Relaxed structures: amorphous Er0.6Sr0.4O1.3 on GaN

The learned potential PET-MAD made the insulator by melting and quenching. DFT then relaxed each cell, the stacks only partly.

A periodic stack with two interfaces, and hydrogen caps where the channel is cut (Er28Ga120H18N120O70Sr19), relaxed in r2SCAN:
375
Lattice="9.5674 5.5237 0 -9.5674 5.5237 0 0 0 52.2256" pbc="T T T"
Ga 1.64 8.084 0.106
Ga -1.543 8.241 0.058
Ga 4.782 8.26 0.082
N 4.678 4.627 0.482
Ga -0.012 5.522 0.494
N 1.61 10.023 0.515
N 0.096 1.826 0.564
N -4.779 4.625 0.594
N -1.618 4.568 0.6
N 6.419 7.318 0.598
N -6.367 7.357 0.559
N -3.211 7.382 0.601
N -1.596 10.113 0.607
N 1.592 4.646 0.806
N 0.007 7.359 0.806
N 3.262 7.378 0.822
Ga 0.017 1.835 2.541
Ga -4.792 4.613 2.55
Ga 4.77 4.604 2.513
Ga -6.366 7.36 2.533
Ga 1.6 10.12 2.529
Ga -1.633 4.581 2.615
Ga 7.973 4.612 2.558
Ga 6.382 7.349 2.56
Ga -3.203 7.367 2.555
Ga 1.619 4.594 2.707
Ga 0 7.392 2.714
Ga 3.202 7.365 2.688
N 0 0 3.237
N -4.784 2.762 3.237
N -1.595 2.762 3.237
N 1.595 2.762 3.237
N 4.784 2.762 3.237
N -6.378 5.524 3.237
N -3.189 5.524 3.237
N 0 5.524 3.237
N 3.189 5.524 3.237
N 6.378 5.524 3.237
N -1.595 8.286 3.237
N 1.595 8.286 3.237
Ga 0 0 5.194
Ga -4.784 2.762 5.194
Ga -1.595 2.762 5.194
Ga 1.595 2.762 5.194
Ga 4.784 2.762 5.194
Ga -6.378 5.524 5.194
Ga -3.189 5.524 5.194
Ga 0 5.524 5.194
Ga 3.189 5.524 5.194
Ga 6.378 5.524 5.194
Ga -1.595 8.286 5.194
Ga 1.595 8.286 5.194
N -3.189 1.841 5.834
N 0 1.841 5.834
N 3.189 1.841 5.834
N -7.973 4.603 5.834
N -4.784 4.603 5.834
N -1.595 4.603 5.834
N 1.595 4.603 5.834
N 4.784 4.603 5.834
N 7.973 4.603 5.834
N -3.189 7.365 5.834
N 0 7.365 5.834
N 3.189 7.365 5.834
Ga -3.189 1.841 7.792
Ga 0 1.841 7.792
Ga 3.189 1.841 7.792
Ga -7.973 4.603 7.792
Ga -4.784 4.603 7.792
Ga -1.595 4.603 7.792
Ga 1.595 4.603 7.792
Ga 4.784 4.603 7.792
Ga 7.973 4.603 7.792
Ga -3.189 7.365 7.792
Ga 0 7.365 7.792
Ga 3.189 7.365 7.792
N 0 0 8.432
N -4.784 2.762 8.432
N -1.595 2.762 8.432
N 1.595 2.762 8.432
N 4.784 2.762 8.432
N -6.378 5.524 8.432
N -3.189 5.524 8.432
N 0 5.524 8.432
N 3.189 5.524 8.432
N 6.378 5.524 8.432
N -1.595 8.286 8.432
N 1.595 8.286 8.432
Ga 0 0 10.389
Ga -4.784 2.762 10.389
Ga -1.595 2.762 10.389
Ga 1.595 2.762 10.389
Ga 4.784 2.762 10.389
Ga -6.378 5.524 10.389
Ga -3.189 5.524 10.389
Ga 0 5.524 10.389
Ga 3.189 5.524 10.389
Ga 6.378 5.524 10.389
Ga -1.595 8.286 10.389
Ga 1.595 8.286 10.389
N -3.189 1.841 11.029
N 0 1.841 11.029
N 3.189 1.841 11.029
N -7.973 4.603 11.029
N -4.784 4.603 11.029
N -1.595 4.603 11.029
N 1.595 4.603 11.029
N 4.784 4.603 11.029
N 7.973 4.603 11.029
N -3.189 7.365 11.029
N 0 7.365 11.029
N 3.189 7.365 11.029
H -3.189 1.841 12.049
H 0 1.841 12.049
H 3.189 1.841 12.049
H -7.973 4.603 12.049
H -1.595 4.603 12.049
H 4.784 4.603 12.049
H -3.189 7.365 12.049
H 0 7.365 12.049
H 3.189 7.365 12.049
H -3.189 1.841 16.009
H 0 1.841 16.009
H 3.189 1.841 16.009
H -7.973 4.603 16.009
H -1.595 4.603 16.009
H 4.784 4.603 16.009
H -3.189 7.365 16.009
H 0 7.365 16.009
H 3.189 7.365 16.009
N -3.189 1.841 17.029
N 0 1.841 17.029
N 3.189 1.841 17.029
N -7.973 4.603 17.029
N -4.784 4.603 17.029
N -1.595 4.603 17.029
N 1.595 4.603 17.029
N 4.784 4.603 17.029
N 7.973 4.603 17.029
N -3.189 7.365 17.029
N 0 7.365 17.029
N 3.189 7.365 17.029
Ga 0 0 17.669
Ga -4.784 2.762 17.669
Ga -1.595 2.762 17.669
Ga 1.595 2.762 17.669
Ga 4.784 2.762 17.669
Ga -6.378 5.524 17.669
Ga -3.189 5.524 17.669
Ga 0 5.524 17.669
Ga 3.189 5.524 17.669
Ga 6.378 5.524 17.669
Ga -1.595 8.286 17.669
Ga 1.595 8.286 17.669
N 0 0 19.626
N -4.784 2.762 19.626
N -1.595 2.762 19.626
N 1.595 2.762 19.626
N 4.784 2.762 19.626
N -6.378 5.524 19.626
N -3.189 5.524 19.626
N 0 5.524 19.626
N 3.189 5.524 19.626
N 6.378 5.524 19.626
N -1.595 8.286 19.626
N 1.595 8.286 19.626
Ga -3.189 1.841 20.266
Ga 0 1.841 20.266
Ga 3.189 1.841 20.266
Ga -7.973 4.603 20.266
Ga -4.784 4.603 20.266
Ga -1.595 4.603 20.266
Ga 1.595 4.603 20.266
Ga 4.784 4.603 20.266
Ga 7.973 4.603 20.266
Ga -3.189 7.365 20.266
Ga 0 7.365 20.266
Ga 3.189 7.365 20.266
N -3.189 1.841 22.223
N 0 1.841 22.223
N 3.189 1.841 22.223
N -7.973 4.603 22.223
N -4.784 4.603 22.223
N -1.595 4.603 22.223
N 1.595 4.603 22.223
N 4.784 4.603 22.223
N 7.973 4.603 22.223
N -3.189 7.365 22.223
N 0 7.365 22.223
N 3.189 7.365 22.223
Ga 0 0 22.863
Ga -4.784 2.762 22.863
Ga -1.595 2.762 22.863
Ga 1.595 2.762 22.863
Ga 4.784 2.762 22.863
Ga -6.378 5.524 22.863
Ga -3.189 5.524 22.863
Ga 0 5.524 22.863
Ga 3.189 5.524 22.863
Ga 6.378 5.524 22.863
Ga -1.595 8.286 22.863
Ga 1.595 8.286 22.863
N 0 0 24.82
N -4.784 2.762 24.82
N -1.595 2.762 24.82
N 1.595 2.762 24.82
N 4.784 2.762 24.82
N -6.378 5.524 24.82
N -3.189 5.524 24.82
N 0 5.524 24.82
N 3.189 5.524 24.82
N 6.378 5.524 24.82
N -1.595 8.286 24.82
N 1.595 8.286 24.82
Ga 1.594 4.614 25.433
Ga -6.373 7.362 25.427
Ga -3.183 1.85 25.494
Ga 0.001 1.848 25.483
Ga -4.79 4.63 25.469
Ga -1.599 4.589 25.469
Ga 4.771 4.593 25.485
Ga 7.953 4.608 25.501
Ga -3.166 7.371 25.492
Ga 0.006 7.361 25.472
Ga 3.2 7.363 25.476
Ga 1.577 10.116 25.468
N 1.578 4.646 27.343
N -6.366 7.35 27.338
N 0.041 1.873 27.446
N -1.623 4.548 27.406
N 4.708 4.535 27.446
N -4.836 4.745 27.418
N 0.051 7.331 27.413
N 3.265 7.375 27.432
N 1.487 10.074 27.427
N -3.19 1.889 27.462
N 7.872 4.661 27.472
N -3.069 7.4 27.461
Ga 1.679 2.832 27.954
Ga -4.754 2.914 28.033
Ga -0.033 5.471 28.02
Ga -6.557 5.564 28.025
Ga -4.752 8.18 28.031
Ga -3.141 5.549 28.061
Ga 3.132 5.519 28.086
Ga 6.209 5.571 28.11
Ga 9.478 5.559 28.08
Ga 1.646 8.223 28.068
Ga -1.438 8.353 28.14
Ga -1.565 2.739 28.165
O 2.095 3.006 29.732
O -4.837 3.407 29.827
O -0.163 5.255 29.824
O -0.253 0.182 29.923
O -3.048 5.526 29.914
O -7.059 5.637 29.866
O 2.872 5.563 29.941
O 5.554 5.798 29.861
O -4.725 7.793 29.872
O 1.949 8.081 29.943
O -0.815 8.514 29.907
O -1.362 2.592 30.047
Er -5.101 5.454 30.711
Er 4.042 7.229 30.821
Er 0.733 1.968 30.866
Er 3.776 3.785 30.9
Er 0.987 9.744 30.893
Er 0.882 6.523 31.13
Er -1.641 4.42 31.214
Sr -2.593 7.673 31.181
Sr 7.246 6.029 31.369
O -0.976 6.188 32.245
O 0.211 3.482 32.351
O 5.564 3.921 32.368
O -6.4 4.327 32.434
O 5.407 7.62 32.438
O 0.344 0.54 32.647
O 2.897 2.388 32.599
O -4.106 5.987 32.571
O 2.625 6.115 32.648
O 0.594 8.403 32.573
Er -4.438 3.932 33.583
O -2.236 3.954 33.592
Er -7.281 5.834 33.681
Er -4.666 7.896 33.785
Er -0.848 2.281 33.898
Er 1.901 4.176 33.852
Er 1.989 7.784 34.07
Sr 5.072 5.92 34.178
Sr -0.911 9.639 34.24
Er -1.401 5.912 34.323
O 7.455 6.133 34.364
O -2.598 7.713 34.738
O 3.793 3.93 34.852
O 0.785 6.083 34.915
O 1.437 9.802 35.033
O -5.497 6 35.09
O 4.037 8.241 35.121
O 0.631 2.988 35.189
O -2.01 5.155 36.359
Sr -6.384 4.422 36.663
Sr -3.698 6.736 36.757
Sr 0.216 4.464 36.997
Sr -3.056 3.33 37.664
O -4.62 5.189 38.372
O -0.98 3.343 38.678
O -3.629 2.932 40.062
Er -4.259 4.857 40.547
Er -1.461 3.109 40.715
O -2.327 4.843 41.683
O 0.45 2.992 41.847
O -5.701 4.371 41.96
Sr 4.834 7.7 42.301
O -2.181 1.848 42.551
O 4.547 5.29 42.792
O -0.576 10.363 42.754
Sr 2.764 3.338 42.855
Er 6.759 5.019 42.983
Er 0.001 1.37 43.133
Sr -0.822 7.761 43.139
O -2.934 8.511 43.371
Er -1.86 4.084 43.759
Sr -7.208 4.471 44.012
O 1.903 1.422 44.19
O 3.55 7.697 44.448
O -0.556 2.662 44.842
O -1.268 5.843 44.781
O 2.438 4.358 44.985
Er 4.122 5.688 44.964
O 6.373 5.476 45.06
O -3.25 3.373 45.248
O -0.115 8.672 45.246
Sr -2.62 8.513 45.789
Er -1.996 1.517 46.003
Er 1.389 2.764 46.104
Sr 1.09 6.463 46.067
Er 4.368 8.496 46.402
O 2.499 9.583 46.6
Sr -2.138 4.97 46.886
O 3.762 6.484 47.024
Er 0.342 9.669 47.007
O -0.104 1.006 47.213
O 0.448 4.436 47.403
O 3.026 2.297 47.704
O -3.152 7.141 47.748
O -1.853 9.908 47.747
O -2.809 2.166 47.825
O -4.551 4.422 47.954
O 0.615 7.805 48.068
Er -5.019 6.437 48.728
Sr 3.531 4.474 48.848
Er 7.874 6.168 49.061
Sr 2.595 8.766 49.25
Sr 1.255 1.766 49.283
Er -2.607 8.577 49.301
Er -3.417 3.435 49.511
Sr 0.097 5.96 49.478
O -6.481 5.594 50.206
O -4.638 8.187 50.163
O -1.538 2.567 50.326
O 6.432 5.118 50.271
O -3.186 5.444 50.269
O -0.023 10.988 50.257
O 1.92 3.669 50.53
O 4.555 8.096 50.497
O -1.175 7.776 50.564
O 1.94 6.744 50.893
Ga 4.766 2.758 52.036
Ga -6.382 5.511 52.058
Ga 6.353 5.467 52.1
Ga -3.201 5.561 52.104
Ga 0.016 10.983 52.087
Ga -1.528 2.686 52.167
Ga 1.673 2.905 52.21
Ga 3.02 5.661 52.216

A periodic stack with two interfaces, and hydrogen caps where the channel is cut (Er28Ga120H18N120O70Sr19), relaxed in r2SCAN:
375
Lattice="9.5674 5.5237 0 -9.5674 5.5237 0 0 0 50.2299" pbc="T T T"
Ga 6.37 5.513 0.263
Ga 1.579 8.238 0.286
Ga -6.365 5.543 0.431
N -0.017 7.289 0.523
N -1.555 10.122 0.525
N 0.023 1.828 0.598
N -1.693 4.585 0.589
N 1.551 4.586 0.585
N 4.745 4.635 0.646
N -3.148 7.425 0.617
N 3.211 7.376 0.625
N -4.781 4.619 0.732
N -6.302 7.39 0.69
N 6.35 7.362 0.652
N 1.584 10.109 0.653
Ga 0.002 1.844 2.546
Ga -1.605 4.604 2.531
Ga 1.576 4.607 2.53
Ga -0.035 7.329 2.541
Ga -3.184 7.375 2.543
Ga -1.573 10.11 2.547
Ga -3.186 1.855 2.607
Ga 3.201 1.879 2.635
Ga 4.764 4.599 2.596
Ga 3.21 7.353 2.598
Ga -4.754 4.598 2.652
Ga 1.572 10.127 2.655
N 0 0 3.237
N -4.784 2.762 3.237
N -1.595 2.762 3.237
N 1.595 2.762 3.237
N 4.784 2.762 3.237
N -6.378 5.524 3.237
N -3.189 5.524 3.237
N 0 5.524 3.237
N 3.189 5.524 3.237
N 6.378 5.524 3.237
N -1.595 8.286 3.237
N 1.595 8.286 3.237
Ga 0 0 5.194
Ga -4.784 2.762 5.194
Ga -1.595 2.762 5.194
Ga 1.595 2.762 5.194
Ga 4.784 2.762 5.194
Ga -6.378 5.524 5.194
Ga -3.189 5.524 5.194
Ga 0 5.524 5.194
Ga 3.189 5.524 5.194
Ga 6.378 5.524 5.194
Ga -1.595 8.286 5.194
Ga 1.595 8.286 5.194
N -3.189 1.841 5.835
N 0 1.841 5.835
N 3.189 1.841 5.835
N -7.973 4.603 5.835
N -4.784 4.603 5.835
N -1.595 4.603 5.835
N 1.595 4.603 5.835
N 4.784 4.603 5.835
N 7.973 4.603 5.835
N -3.189 7.365 5.835
N 0 7.365 5.835
N 3.189 7.365 5.835
Ga -3.189 1.841 7.791
Ga 0 1.841 7.791
Ga 3.189 1.841 7.791
Ga -7.973 4.603 7.791
Ga -4.784 4.603 7.791
Ga -1.595 4.603 7.791
Ga 1.595 4.603 7.791
Ga 4.784 4.603 7.791
Ga 7.973 4.603 7.791
Ga -3.189 7.365 7.791
Ga 0 7.365 7.791
Ga 3.189 7.365 7.791
N 0 0 8.432
N -4.784 2.762 8.432
N -1.595 2.762 8.432
N 1.595 2.762 8.432
N 4.784 2.762 8.432
N -6.378 5.524 8.432
N -3.189 5.524 8.432
N 0 5.524 8.432
N 3.189 5.524 8.432
N 6.378 5.524 8.432
N -1.595 8.286 8.432
N 1.595 8.286 8.432
Ga 0 0 10.389
Ga -4.784 2.762 10.389
Ga -1.595 2.762 10.389
Ga 1.595 2.762 10.389
Ga 4.784 2.762 10.389
Ga -6.378 5.524 10.389
Ga -3.189 5.524 10.389
Ga 0 5.524 10.389
Ga 3.189 5.524 10.389
Ga 6.378 5.524 10.389
Ga -1.595 8.286 10.389
Ga 1.595 8.286 10.389
N -3.189 1.841 11.029
N 0 1.841 11.029
N 3.189 1.841 11.029
N -7.973 4.603 11.029
N -4.784 4.603 11.029
N -1.595 4.603 11.029
N 1.595 4.603 11.029
N 4.784 4.603 11.029
N 7.973 4.603 11.029
N -3.189 7.365 11.029
N 0 7.365 11.029
N 3.189 7.365 11.029
H -3.189 1.841 12.049
H 0 1.841 12.049
H 3.189 1.841 12.049
H -7.973 4.603 12.049
H -1.595 4.603 12.049
H 4.784 4.603 12.049
H -3.189 7.365 12.049
H 0 7.365 12.049
H 3.189 7.365 12.049
H -3.189 1.841 16.009
H 0 1.841 16.009
H 3.189 1.841 16.009
H -7.973 4.603 16.009
H -1.595 4.603 16.009
H 4.784 4.603 16.009
H -3.189 7.365 16.009
H 0 7.365 16.009
H 3.189 7.365 16.009
N -3.189 1.841 17.029
N 0 1.841 17.029
N 3.189 1.841 17.029
N -7.973 4.603 17.029
N -4.784 4.603 17.029
N -1.595 4.603 17.029
N 1.595 4.603 17.029
N 4.784 4.603 17.029
N 7.973 4.603 17.029
N -3.189 7.365 17.029
N 0 7.365 17.029
N 3.189 7.365 17.029
Ga 0 0 17.669
Ga -4.784 2.762 17.669
Ga -1.595 2.762 17.669
Ga 1.595 2.762 17.669
Ga 4.784 2.762 17.669
Ga -6.378 5.524 17.669
Ga -3.189 5.524 17.669
Ga 0 5.524 17.669
Ga 3.189 5.524 17.669
Ga 6.378 5.524 17.669
Ga -1.595 8.286 17.669
Ga 1.595 8.286 17.669
N 0 0 19.626
N -4.784 2.762 19.626
N -1.595 2.762 19.626
N 1.595 2.762 19.626
N 4.784 2.762 19.626
N -6.378 5.524 19.626
N -3.189 5.524 19.626
N 0 5.524 19.626
N 3.189 5.524 19.626
N 6.378 5.524 19.626
N -1.595 8.286 19.626
N 1.595 8.286 19.626
Ga -3.189 1.841 20.266
Ga 0 1.841 20.266
Ga 3.189 1.841 20.266
Ga -7.973 4.603 20.266
Ga -4.784 4.603 20.266
Ga -1.595 4.603 20.266
Ga 1.595 4.603 20.266
Ga 4.784 4.603 20.266
Ga 7.973 4.603 20.266
Ga -3.189 7.365 20.266
Ga 0 7.365 20.266
Ga 3.189 7.365 20.266
N -3.189 1.841 22.223
N 0 1.841 22.223
N 3.189 1.841 22.223
N -7.973 4.603 22.223
N -4.784 4.603 22.223
N -1.595 4.603 22.223
N 1.595 4.603 22.223
N 4.784 4.603 22.223
N 7.973 4.603 22.223
N -3.189 7.365 22.223
N 0 7.365 22.223
N 3.189 7.365 22.223
Ga 0 0 22.863
Ga -4.784 2.762 22.863
Ga -1.595 2.762 22.863
Ga 1.595 2.762 22.863
Ga 4.784 2.762 22.863
Ga -6.378 5.524 22.863
Ga -3.189 5.524 22.863
Ga 0 5.524 22.863
Ga 3.189 5.524 22.863
Ga 6.378 5.524 22.863
Ga -1.595 8.286 22.863
Ga 1.595 8.286 22.863
N 0 0 24.82
N -4.784 2.762 24.82
N -1.595 2.762 24.82
N 1.595 2.762 24.82
N 4.784 2.762 24.82
N -6.378 5.524 24.82
N -3.189 5.524 24.82
N 0 5.524 24.82
N 3.189 5.524 24.82
N 6.378 5.524 24.82
N -1.595 8.286 24.82
N 1.595 8.286 24.82
Ga 7.971 4.628 25.414
Ga -3.224 7.355 25.41
Ga -3.194 1.848 25.5
Ga -0.013 1.86 25.481
Ga -7.963 4.615 25.489
Ga -4.769 4.587 25.52
Ga -1.592 4.604 25.489
Ga 1.601 4.588 25.481
Ga 4.784 4.615 25.489
Ga 0.037 7.342 25.462
Ga -6.371 7.366 25.484
Ga 3.178 7.368 25.519
N -3.24 7.4 27.348
N -0.08 1.884 27.422
N 1.607 4.515 27.409
N -1.581 4.644 27.432
N -7.946 4.69 27.442
N 4.798 4.672 27.431
N -6.314 7.367 27.428
N 6.354 7.363 27.444
N -1.581 10.11 27.371
N -4.701 4.557 27.5
N 0.024 7.326 27.49
N 3.084 7.382 27.479
Ga -1.607 8.248 27.639
Ga -0.031 0.047 28.032
Ga 1.595 2.649 28.072
Ga -1.684 2.832 28.13
Ga 4.79 2.856 28.11
Ga 0.058 5.425 28.137
Ga -6.27 5.531 28.086
Ga 3.145 5.505 28.096
Ga 6.422 5.536 28.098
Ga -3.127 5.597 28.112
Ga 4.733 8.195 28.2
Ga 1.542 8.413 28.198
O 9.329 5.643 29.84
O -2.774 6.205 29.843
O 1.639 2.075 29.851
O 5.009 3.032 29.932
O 0.249 5.081 29.944
O 3.024 5.158 29.891
O -5.994 5.451 29.936
O 6.705 5.461 29.919
O -2.032 3.069 29.965
O 4.463 7.706 29.951
O 1.157 8.856 29.976
Er -7.983 5.492 30.883
Er 4.924 5.088 31.038
Er -1.485 1.358 31.141
Er 1.652 3.762 31.112
Er -4.693 6.711 31.071
Er -1.56 5.007 31.226
Sr -1.455 8.73 31.155
Sr 1.885 7.028 31.293
Er -4.471 3.06 31.73
O -3.698 5.036 32.21
O -0.555 6.661 32.188
O -0.23 3.183 32.295
O 6.208 6.761 32.374
O -6.412 7.221 32.416
O 2.912 4.998 32.54
O 9.519 5.54 32.533
O 5.827 3.819 32.58
O 3.282 8.582 32.771
Er 3.876 3.425 33.817
Er 0.526 1.572 34.087
Er 6.749 5.258 34.156
Sr 0.158 5.064 34.289
Sr -5.51 5.382 34.333
Sr 3.247 7.083 34.721
O 1.785 3.268 34.763
Sr 0.208 9.421 34.838
O 4.897 5.164 35.123
O -1.178 0.927 35.251
O -7.735 5.861 35.297
O -2.131 9.092 35.303
O 0.823 7.11 35.392
O -5.099 7.654 35.448
O -5.683 3.582 35.926
O -1.179 4.898 36.373
Er 2.596 2.283 36.596
Er -1.002 6.948 36.747
Er 5.711 3.733 36.838
O 0.231 9.682 37.287
Er -7.177 4.245 37.374
Er -0.842 0.673 37.564
Sr -3.985 2.924 37.601
O 0.706 2.378 37.718
O 3.711 3.717 37.84
O -2.925 7.548 37.941
O 6.914 5.098 38.141
O -6.594 6.181 38.093
Er -0.507 4.051 38.34
O -0.063 6.381 38.531
O 3.235 8.194 38.609
O -1.893 2.445 38.712
Sr 2.392 5.904 38.761
Er -4.63 6.486 38.901
Sr -1.151 8.872 39.183
O -4.312 4.48 39.419
O 0.104 0.357 39.779
Er 1.688 1.894 39.79
O 1.024 3.949 39.996
O -5.722 7.413 40.428
Er 3.995 8.628 40.652
Sr -2.01 1.166 40.89
O 3.435 6.459 40.99
Sr 4.658 4.154 41.113
O -1.517 9.694 41.343
O -7.139 4.139 41.535
Er 0.507 10.397 41.842
Sr 1.381 5.078 42.056
O 1.142 1.324 42.322
Sr -5.762 6.329 42.514
O -4.626 3.923 42.779
O 3.026 3.624 42.892
O -3.8 7.565 43.03
O 6.002 4.832 43.103
O -1.82 2.199 43.24
Er -2.066 8.759 43.235
O 0.238 9.037 43.618
O -0.433 4.551 43.739
Sr 2.752 8.598 43.747
Er -2.777 4.042 43.949
Er 0.258 2.451 43.983
Er 4.61 3.591 44.277
Sr 6.763 6.19 44.926
O -2.443 9.039 45.414
O -0.349 0.99 45.556
O -3.512 2.923 45.689
O 4.139 5.198 45.691
Sr 0.006 5.53 45.929
O -2.432 5.563 45.873
O 1.176 3.389 45.967
O -5.321 7.608 45.966
O 2.469 9.191 46.045
Sr -0.066 9.637 46.214
Sr 3.91 7.337 46.814
Er -3.188 7.563 46.869
Er 3.205 3.776 47.108
Sr -6.205 5.598 47.171
Er 0.152 2.036 47.357
Er -2.839 4.054 47.414
O -0.486 4.856 48.248
O -1.46 8.19 48.162
O -9.071 5.53 48.28
O 2.977 5.638 48.344
O -1.744 2.363 48.389
O -4.723 3.228 48.44
O 4.989 3.154 48.363
O -3.753 5.817 48.406
O 2.031 2.39 48.455
Ga -0.086 5.372 49.944
Ga -9.525 5.539 50.034
Ga -1.581 8.258 49.954
Ga 4.85 2.806 50.116
Ga 3.131 5.527 50.126
Ga -1.606 2.728 50.178
Ga 1.66 2.736 50.203
Ga -4.775 2.822 50.188
Ga -3.268 5.611 50.17
